Relaxed structures: amorphous W40Pb22Te38 oxide

A learned potential made each cell by melting and quenching, and DFT then relaxed it at 0 K.

A cell of the glass, with its volume free (O70Pb7Te12W13), relaxed in r2SCAN+rVV10:
102
Lattice="11.8715 0 0 0 11.8715 0 0 0 11.8715" pbc="T T T"
O 9.848 4.2 0.021
O 6.337 11.181 0.039
O 0.559 10.619 0.202
O 5.276 6.257 0.363
O 3.478 10.213 0.712
O 0.698 5.635 0.773
O 4.649 1.13 0.888
O 5.712 8.76 1.171
W 11.014 4.716 1.254
Pb 2.347 0.295 1.414
O 9.646 1.274 1.496
W 2.101 6.819 1.656
O 7.539 6.888 1.726
O 10.127 5.978 2.112
O 1.048 8.076 2.109
Te 9.024 7.984 2.173
W 5.635 6.981 2.292
Pb 5.36 2.866 2.444
O 3.749 7.355 2.355
O 11.221 3.466 2.502
O 3 2.771 2.609
O 5.456 5.352 2.893
O 8.046 9.522 2.869
O 2.082 5.401 2.986
Te 6.995 11.491 3.026
Te 9.888 1.667 3.246
O 0.543 0.987 3.324
O 8.424 3.027 3.375
O 6.092 7.896 3.736
O 8.575 0.285 3.849
O 5.826 0.955 3.766
Te 1.93 3.695 3.796
O 2.616 11.058 3.855
O 8.884 7.611 4.085
O 7.545 5.526 4.642
O 6.531 10.435 4.579
W 1.417 0.196 4.666
W 7.654 8.837 4.878
O 3.386 4.028 5.034
W 8.319 4.042 4.97
O 10.04 4.501 5.165
O 2.383 1.461 5.524
O 6.623 3.185 5.592
O 0.286 11.166 5.703
O 0.477 8.201 5.792
O 8.853 9.782 5.766
Pb 4.96 0.331 5.855
O 3.095 7.398 6.183
O 6.879 7.958 6.192
O 1.083 5.388 6.372
O 11.73 2.391 6.664
Te 5.29 6.175 6.687
W 1.441 7.101 6.768
Te 3.008 3.436 6.882
O 8.64 3.447 6.889
O 7.094 0.967 6.965
Pb 10.819 9.729 7.018
O 4.534 2.384 7.085
Pb 10.781 4.556 7.415
O 9.994 0.293 7.53
Te 6.818 3.141 7.519
O 6.68 5.135 7.459
O 3.888 4.983 7.564
O 5.806 10.743 7.903
W 11.335 1.333 8.043
O 11.601 7.159 8.119
O 5.195 7.184 8.225
Pb 4.071 9.108 8.168
Te 7.463 11.498 8.25
O 0.934 0.305 8.388
O 2.081 7.616 8.572
O 8.727 8.892 8.941
O 10.826 2.637 9.186
O 2.006 2.841 9.328
Te 3.151 0.389 9.385
O 11.803 9.425 9.597
O 2.313 10.459 9.58
O 8.113 3.774 9.704
O 7.064 0.751 9.766
O 0.727 5.256 9.769
Te 0.503 7.499 9.809
O 10.996 0.163 10.144
O 4.499 1.935 10.173
O 5.551 4.668 10.201
O 7.563 6.5 10.243
W 8.762 7.878 10.359
O 4.819 8.701 10.423
W 0.584 11.014 10.385
O 4.556 11.403 10.397
W 1.537 3.922 10.634
O 10.378 7.122 10.572
Te 4.259 6.107 10.687
O 1.948 0.657 10.853
Pb 9.386 1.928 11.02
Te 7.257 4.671 11.054
W 5.687 1.093 11.247
O 3.118 4.559 11.364
O 6.794 2.415 11.841
O 0.481 3.14 11.824
O 2.674 7.137 11.827
O 8.467 8.851 11.804
W 5.009 9.839 11.813

A cell of the glass, with its volume free (O67Pb7Te12W12), relaxed in r2SCAN+rVV10:
98
Lattice="11.8982 0 0 0 11.8982 0 0 0 11.8982" pbc="T T T"
O 8.45 5.545 0.131
Pb 11.101 6.779 0.36
O 9.653 10.471 0.352
W 0.601 3.822 0.537
W 11.516 10.738 0.637
O 8.885 8.051 0.749
O 6.214 7.304 0.753
O 0.09 9.049 0.935
O 6.142 4.357 1.019
Pb 4.028 6.397 1.001
O 3.294 8.686 1.106
O 7.623 11.875 1.135
O 1.193 5.322 1.304
Te 8.038 9.9 1.262
W 3.063 10.446 1.29
O 1.359 11.302 1.433
O 0.243 2.572 1.783
O 10.928 0.208 1.867
O 3.823 3.576 2.257
O 4.14 11.269 2.432
Pb 6.007 2.805 2.665
O 10.598 6.704 2.766
O 9.715 9.468 3.043
W 0.231 0.902 3.142
O 2.032 1.444 3.206
O 5.046 7.099 3.322
O 8.045 7.397 3.409
O 2.356 9.596 3.445
Te 1.516 7.976 3.636
Te 2.631 3.385 3.682
O 6.669 4.742 3.777
W 9.97 7.932 3.845
W 6.551 6.498 3.979
O 0.497 11.367 4.076
O 11.337 1.876 4.417
O 7.443 11.776 4.426
O 11.731 8.386 4.483
O 3.934 2.371 4.655
Pb 3.032 11.537 4.679
O 3.399 4.686 5.169
O 2.306 7.424 5.244
O 5.129 10.369 5.158
O 9.483 7.391 5.602
O 6.537 6.836 5.733
W 6.737 10.851 5.693
O 7.71 9.299 5.897
O 1.452 2.752 5.973
O 10.114 3.005 6.35
W 4.14 3.425 6.418
W 11.81 2.046 6.504
O 0.152 0.317 6.644
O 2.301 9.846 6.562
O 5.726 4.062 6.682
Te 3.62 8.515 6.703
Pb 1.505 5.644 6.752
O 4.425 1.577 6.938
Te 8.187 7.653 6.968
O 6.498 0.045 7.127
O 8.85 5.419 7.244
Te 8.643 3.616 7.416
O 0.099 7.325 7.724
O 3.179 4.048 7.771
O 9.534 8.888 7.815
O 2.891 7.182 7.851
O 4.302 9.934 8.14
O 11.867 2.473 8.266
Pb 1.87 11.259 8.381
W 5.326 0.968 8.509
O 5.509 7.66 8.547
O 7.152 9.585 8.659
O 9.62 0.765 8.977
O 6.468 2.173 9.018
O 9.496 3.576 9.151
Te 4.758 6.035 9.293
W 0.488 7.923 9.339
O 3.802 1.302 9.406
O 1.637 9.298 9.403
Te 8.982 9.436 9.549
Te 5.466 9.437 9.592
O 5.753 11.467 9.649
Te 10.49 2.065 9.906
O 8.399 7.659 9.959
O 10.861 8.524 10.142
O 6.464 5.91 10.356
O 0.963 6.592 10.383
O 4.787 3.879 10.636
O 3.878 6.884 10.648
O 11.894 11.287 10.93
O 1.739 3.174 11.225
Te 6.598 3.891 11.176
Te 7.698 0.669 11.263
O 7.27 9.611 11.446
O 9.06 1.952 11.476
Pb 3.676 1.978 11.608
O 11.012 4.292 11.614
O 3.553 11.078 11.623
W 7.662 7.048 11.653
O 6.323 1.878 11.812

A cell of the glass, with its volume free (O70Pb7Te12W13), relaxed in r2SCAN+rVV10:
102
Lattice="11.9416 0 0 0 11.9416 0 0 0 11.9416" pbc="T T T"
O 10.893 10.675 0.023
Te 6.618 10.259 0.102
O 5.066 7.207 0.4
O 8.254 11.116 0.36
O 3.672 3.139 0.52
O 11.34 1.574 0.605
O 8.58 1.955 0.881
O 7.336 8.611 0.901
Pb 0.978 3.555 1.077
W 6.602 6.831 1.104
O 10.641 7.883 1.059
O 1.433 8.507 1.1
Te 4.121 1.355 1.375
O 5.987 4.944 1.432
Te 9.786 10.198 1.485
O 0.725 5.943 1.578
O 5.704 10.875 1.584
W 10.057 2.034 1.816
O 10.352 3.829 1.812
O 8.503 5.917 1.796
O 2.258 1.387 1.868
Te 4.292 4.393 2.123
W 0.122 7.511 2.081
O 9.962 11.919 2.391
O 5.052 2.679 2.534
O 11.444 9.663 2.719
O 6.404 7.172 2.904
O 0.175 2.357 3.079
O 4.187 0.288 3.151
Te 9.302 5.295 3.421
O 10.766 6.459 3.378
O 7.155 0.244 3.633
O 9.524 1.968 3.681
O 6.01 9.444 3.744
W 5.674 11.286 3.741
O 2.732 3.13 3.842
O 0.902 7.964 3.761
O 8.74 9.28 3.828
Te 1.677 1.569 3.852
O 4.595 4.874 4.065
W 7.413 8.23 4.239
Te 0.529 9.913 4.352
O 8.318 6.562 4.486
Te 9.614 0.266 4.564
O 11.493 11.782 4.601
O 10.754 4.325 5.42
W 3.461 4.344 5.459
O 1.845 4.978 5.516
O 5.238 11.337 5.451
O 0.93 2.243 5.741
Pb 11.832 6.725 5.813
O 11.483 9.276 5.762
O 7.097 8.39 5.96
O 10.073 1.511 6.112
O 2.116 7.584 6.248
W 11.279 2.872 6.267
O 3.735 2.711 6.399
O 6.434 2.948 6.549
O 4.274 5.359 6.656
O 7.961 0 6.823
O 9.636 7.099 7.09
O 4.719 8.231 7.226
O 2.452 10.121 7.312
Pb 6.121 10.224 7.434
Pb 6.222 6.396 7.514
W 2.948 8.451 7.505
W 5.186 2.468 7.634
O 11.382 3.213 7.983
Pb 11.915 10.875 8.207
O 5.907 0.897 8.255
O 0.343 6.034 8.262
W 8.248 0.423 8.534
O 10.04 0.298 8.681
W 9.38 7.828 8.653
O 3.567 1.575 8.817
O 7.657 8.213 8.762
O 10.401 9.275 8.838
O 5.372 3.725 8.926
O 2.692 4.771 9.134
O 2.36 7.781 9.108
O 4.412 10.61 9.299
O 8.132 2.067 9.385
O 4.974 6.524 9.415
O 7.602 11.032 9.472
W 1.15 5.733 9.773
W 4.237 0.315 9.929
O 9.779 6.546 9.907
Pb 10.651 2.306 10.067
O 0.354 0.373 10.193
Te 4.218 5.119 10.303
O 0.219 4.473 10.604
O 1.212 9.891 10.616
O 0.625 7.265 10.799
O 5.648 0.763 10.963
O 9.064 4.085 11.029
O 2.996 0.166 11.24
Pb 7.043 2.904 11.217
O 2.714 6.105 11.184
Te 2.212 8.285 11.246
O 7.635 6.303 11.496
Te 9.49 5.747 11.705
Te 0.781 11.421 11.737

A cell of the glass, with its volume free (O70Pb7Te12W13), relaxed in r2SCAN+rVV10:
102
Lattice="11.6442 0 0 0 11.6442 0 0 0 11.6442" pbc="T T T"
O 11.374 1.428 0.095
O 3.725 9.243 0.141
O 1.263 10.851 0.06
O 9.631 10.168 0.36
O 2.858 4.568 0.467
O 7.382 5.564 0.606
Te 1.03 2.372 1.136
O 10.316 6.801 1.25
O 4.557 6.873 1.376
O 0.477 8.721 1.366
Te 4.606 4.715 1.45
O 9.042 0.858 1.868
Te 1.452 10.511 1.867
W 9.538 10.66 2.006
O 4.416 2.756 2.106
O 8.353 3.622 2.134
O 1.662 0.889 2.224
O 1.31 6.183 2.25
O 7.262 7.647 2.331
O 4.869 0.027 2.448
Te 7.889 5.575 2.439
O 7.612 10.535 2.404
O 11.314 11.01 2.56
Te 11.616 7.48 2.713
O 10.834 2.434 2.914
O 3.54 5.081 2.995
O 9.496 9.121 3.008
O 6.162 5.154 3.071
W 9.084 2.227 3.15
W 5.162 1.533 3.251
O 6.917 1.827 3.426
W 7.357 9.031 3.508
W 1.746 4.864 3.704
O 1.879 3.101 3.826
O 11.498 4.861 3.791
O 1.567 8.398 3.823
O 5.633 9.252 3.771
Pb 4.576 7.152 4.175
O 2.218 10.934 4.511
O 9.182 1.165 4.613
O 9.056 3.817 4.642
Pb 0.829 1.183 4.741
O 7.612 7.412 4.789
O 4.435 1.558 4.889
O 7.914 9.793 5.23
O 2.036 5.503 5.286
W 1.724 9.447 5.381
Te 10.682 4.114 5.507
O 10.56 6.031 5.738
O 0.046 9.643 5.717
O 3.003 7.944 5.881
O 4.484 3.965 6.087
Pb 7.923 0.345 6.345
Te 6.223 4.737 6.344
O 5.494 6.46 6.343
O 2.252 2.253 6.498
Te 7.656 8.192 6.531
O 5.325 9.694 6.647
O 9.568 8.279 6.77
W 3.968 2.242 6.879
O 10.097 0.093 7.045
O 6.128 2.189 7.094
O 2.365 10.1 7.088
O 4.149 0.395 7.255
O 8.17 6.289 7.302
O 10.044 4.347 7.513
Te 2.913 6.937 7.521
Te 10.07 6.382 7.574
W 4.153 10.245 7.785
O 1.174 7.451 7.895
Te 10.382 10.22 8.062
O 6.266 4.509 8.246
O 3.715 8.388 8.506
O 4.141 2.777 8.558
O 8.565 10.136 8.609
O 8.162 2.029 8.68
W 6.484 2.545 8.915
O 0.41 2.015 9.052
O 1.872 4.806 9.221
O 4.982 10.483 9.364
O 2.335 11.629 9.467
Pb 10.091 3.202 9.721
O 11.137 11.196 9.684
O 10.607 8.383 9.896
O 5.854 1.263 9.951
Pb 1.309 8.762 10.003
W 0.853 0.726 10.169
O 9.58 5.669 10.178
O 6.924 3.697 10.446
Te 6.885 5.609 10.352
O 2.865 6.909 10.631
O 5.9 8.107 10.552
Pb 7.408 9.96 10.58
O 5.064 5.668 10.723
W 1.593 5.243 10.865
O 0.421 6.662 10.917
W 10.008 7.162 11.083
Pb 4.1 0.142 11.175
O 8.393 7.895 11.176
O 2.158 1.808 11.319
O 0.309 4.058 11.336
W 4.376 7.647 11.376

A cell of the glass, with its volume free (O67Pb7Te12W12), relaxed in r2SCAN+rVV10:
98
Lattice="11.5031 0 0 0 11.5031 0 0 0 11.5031" pbc="T T T"
O 6.202 1.875 0.659
O 1.917 4.508 0.652
O 5.684 6.546 0.795
Pb 0.356 7.513 0.866
O 3.099 7.018 1.148
O 10.286 9.148 1.637
O 4.273 0.769 1.886
O 3.854 3.449 1.927
O 3.891 9.626 1.909
O 9.269 4.551 1.977
Te 2.77 11.187 1.968
O 8.776 11.363 1.987
W 5.391 2.554 2.147
Pb 10.577 1.751 2.196
W 1.866 3.767 2.305
O 6.413 3.958 2.307
O 1.646 1.977 2.407
O 0.127 4.099 2.707
O 1.257 8.445 2.754
W 9.655 10.134 2.954
Pb 4.773 5.952 3.148
O 10.736 6.618 3.172
O 8.171 9.04 3.449
O 11.008 11.346 3.43
W 9.909 4.985 3.545
O 2.507 4.754 3.682
O 5.603 1.942 3.895
Te 4.382 9.464 3.946
O 2.978 10.869 3.918
O 3.52 7.855 4.23
O 9.685 3.069 4.285
Te 0.601 7.691 4.294
O 8.378 5.545 4.385
O 10.776 8.995 4.522
O 6.235 7.188 4.564
O 5.472 4.473 5.12
O 8.995 10.736 5.095
O 11.043 4.901 5.218
Te 7.624 9.448 5.302
O 3.45 2.548 5.58
W 5.607 2.771 5.646
O 0.648 2.533 5.76
Te 7.253 6.317 5.831
O 8.504 7.812 5.892
Pb 11.277 10.887 5.875
O 7.288 2.47 5.951
W 10.469 3.135 6.003
O 1.53 8.986 6.03
O 4.194 9.821 5.955
Pb 1.994 4.456 6.058
O 5.149 0.83 6.325
Te 3.273 0.84 6.436
O 9.841 1.577 6.666
O 9.068 4.285 7.005
Te 3.1 8.663 7.001
O 6.114 7.755 7.245
O 7.732 9.912 7.413
O 5.193 3.234 7.509
O 10.517 9.337 7.524
O 10.795 6.493 7.736
Pb 7.932 0.851 7.831
O 11.335 3.779 7.809
O 3.233 1.577 8.196
O 2.983 10.134 8.195
O 2.591 4.203 8.44
Te 9.947 4.786 8.615
W 11.106 8.08 8.581
W 6.82 8.754 8.573
O 1.373 8.343 8.865
O 5.468 9.743 9.047
W 4.772 2.364 9.111
O 9.863 11.385 9.111
O 8.105 7.346 9.154
O 1.073 11.32 9.427
O 5.369 0.751 9.479
Te 11.403 1.353 9.503
O 9.295 2.929 9.553
O 6.586 2.987 9.616
O 0.651 5.383 9.97
W 2.028 4.298 10.106
O 5.925 7.512 10.133
W 2.29 10.024 10.085
O 10.405 8.262 10.186
O 7.782 9.776 10.194
O 1.222 2.649 10.334
O 3.547 5.661 10.349
O 3.544 8.555 10.426
O 3.87 3.04 10.473
O 7.668 5.055 10.597
O 7.977 0.824 10.704
Te 9.238 10.843 10.833
Te 7.906 2.891 10.954
Te 7.53 6.852 10.997
O 3.275 11.156 11.039
O 10.823 1.02 11.258
W 4.185 7.038 11.289
O 1.216 9.461 11.378
Pb 5.759 11.026 11.364

A cell of the glass, with its volume free (O70Pb7Te12W13), relaxed in r2SCAN+rVV10:
102
Lattice="11.7447 0 0 0 11.7447 0 0 0 11.7447" pbc="T T T"
O 5.304 6.74 0.001
W 5.25 11.374 0.289
O 9.729 3.324 0.513
W 11.325 2.423 0.731
O 10.417 8.374 0.674
O 0.778 10.306 0.727
O 1.928 7.397 0.798
O 7.463 8.235 0.827
W 0.428 8.6 0.786
Te 1.396 5.279 1.037
O 4.485 9.938 0.994
Pb 8.826 10.726 1.049
O 11.145 0.784 1.31
W 7.909 3.089 1.362
O 1.157 3.215 1.37
O 8.164 1.366 1.493
O 5.34 0.807 1.599
O 3.117 5.131 1.647
Pb 3.874 2.685 2.051
Pb 8.994 7.02 2.085
Pb 4.133 7.436 2.086
O 2.598 0.484 2.396
O 6.54 3.296 2.63
O 8.826 4.372 2.569
O 0.35 8.319 2.656
O 6.475 6.045 2.822
O 0.531 5.466 2.874
O 10.836 2.876 3.003
O 7.173 10.777 3.049
O 2.59 9.462 3.116
Te 3.688 11.079 3.409
Pb 0.685 0.874 3.865
O 8.191 8.353 3.865
W 9.718 3.697 4.143
O 4.633 4.159 4.102
W 6.33 4.815 4.065
O 2.483 6.888 4.117
O 4.592 1.589 4.159
O 5.43 8.742 4.179
W 1.261 8.691 4.29
W 6.972 9.577 4.359
O 2.233 2.821 4.486
Te 6.469 1.178 4.713
Te 1.115 5.641 4.652
O 0.302 10.069 4.731
O 7.868 3.986 4.832
O 10.592 5.045 4.862
O 9.579 11.31 4.899
O 2.681 11.513 4.957
O 0.211 7.282 5.117
O 5.886 11.268 5.297
O 9.804 2.344 5.366
W 3.679 2.866 5.539
O 6.185 5.831 5.552
O 2.474 8.973 5.755
O 5.801 2.413 6.125
O 7.62 9.591 6.151
W 9.854 0.585 6.255
O 11.602 0.764 6.294
O 7.848 1.128 6.436
O 3.545 4.407 6.367
Pb 4.302 6.799 6.613
Pb 8.392 7.001 6.573
Te 2.21 10.56 6.846
O 3.278 1.699 6.859
O 6.278 7.823 7.474
O 3.875 10.511 7.609
W 7.236 2.481 7.708
O 9.614 11.351 7.844
O 8.837 3.105 7.977
Te 6.845 9.52 8.003
O 0.814 3.811 8.149
O 1.368 9.141 8.089
O 6.187 3.993 8.158
O 9.296 6.08 8.409
O 8.573 8.852 8.404
O 1.276 6.57 8.613
Te 4.078 1.138 8.711
O 4.158 5.831 8.731
O 2.233 0.758 9.012
O 6.874 1.468 9.06
Te 10.261 9.978 9.1
O 3.94 2.921 9.321
W 0.819 4.999 9.387
Te 2.128 8.303 9.57
Te 5.111 4.597 9.673
O 11.742 11.291 9.67
O 6.866 5.902 9.771
Te 8.897 5.112 9.913
O 6.354 8.725 10.014
O 10.973 5.184 10.271
O 2.519 10.091 10.363
O 9.269 10.513 10.507
O 0.507 8.284 10.571
O 4.27 0.457 10.715
O 2.04 4.728 10.707
Te 1.512 11.694 10.655
O 0.074 2.222 10.813
W 6.813 7.378 11.093
O 8.66 6.492 11.262
O 6.904 11.038 11.555
O 7.055 3.543 11.655
